Relaxed crystal structures

Mn8Si2B3 (Pmmn), relaxed in r2SCAN:
{"group": "Pmmn", "origin": 2, "cell": {"a": 3.014, "b": 15.229, "c": 6.136}, "sites": [["Mn", "2a", 0.25, 0.25, 0.0573], ["Mn", "2b", 0.25, 0.75, 0.2974], ["Mn", "4e", 0.25, 0.0302, 0.19], ["Mn", "4e", 0.25, 0.1086, 0.6459], ["Mn", "4e", 0.25, 0.664, 0.6538], ["Si", "4e", 0.25, 0.6252, 0.0384], ["B", "2a", 0.25, 0.25, 0.4732], ["B", "4e", 0.25, 0.5278, 0.5363]]}

Mn3Al2B2 (Cmmm), relaxed in r2SCAN:
{"group": "Cmmm", "cell": {"a": 2.958, "b": 16.935, "c": 3.052}, "sites": [["Mn", "2a", 0, 0, 0], ["Mn", "4i", 0, 0.1805, 0], ["Al", "4j", 0, 0.413, 0.5], ["B", "4j", 0, 0.2774, 0.5]]}

Mn2AlB2 (Cmmm), relaxed in r2SCAN:
{"group": "Cmmm", "cell": {"a": 2.965, "b": 11.079, "c": 2.921}, "sites": [["Mn", "4i", 0, 0.1442, 0], ["Al", "2c", 0.5, 0, 0.5], ["B", "4j", 0, 0.2924, 0.5]]}

Mn2SiB2 (Cmmm), relaxed in r2SCAN:
{"group": "Cmmm", "cell": {"a": 2.98, "b": 10.295, "c": 2.963}, "sites": [["Mn", "4i", 0, 0.1357, 0], ["Si", "2c", 0.5, 0, 0.5], ["B", "4j", 0, 0.295, 0.5]]}

WMn3B4 (Pmm2), relaxed in r2SCAN:
{"group": "Pmm2", "cell": {"a": 3.052, "b": 2.982, "c": 7.906}, "sites": [["W", "1a", 0, 0, 0.152], ["Mn", "1d", 0.5, 0.5, 0.3697], ["Mn", "1c", 0.5, 0, 0.6502], ["Mn", "1b", 0, 0.5, 0.8534], ["B", "1a", 0, 0, 0.4471], ["B", "1b", 0, 0.5, 0.5772], ["B", "1c", 0.5, 0, 0.9257], ["B", "1d", 0.5, 0.5, 0.057]]}
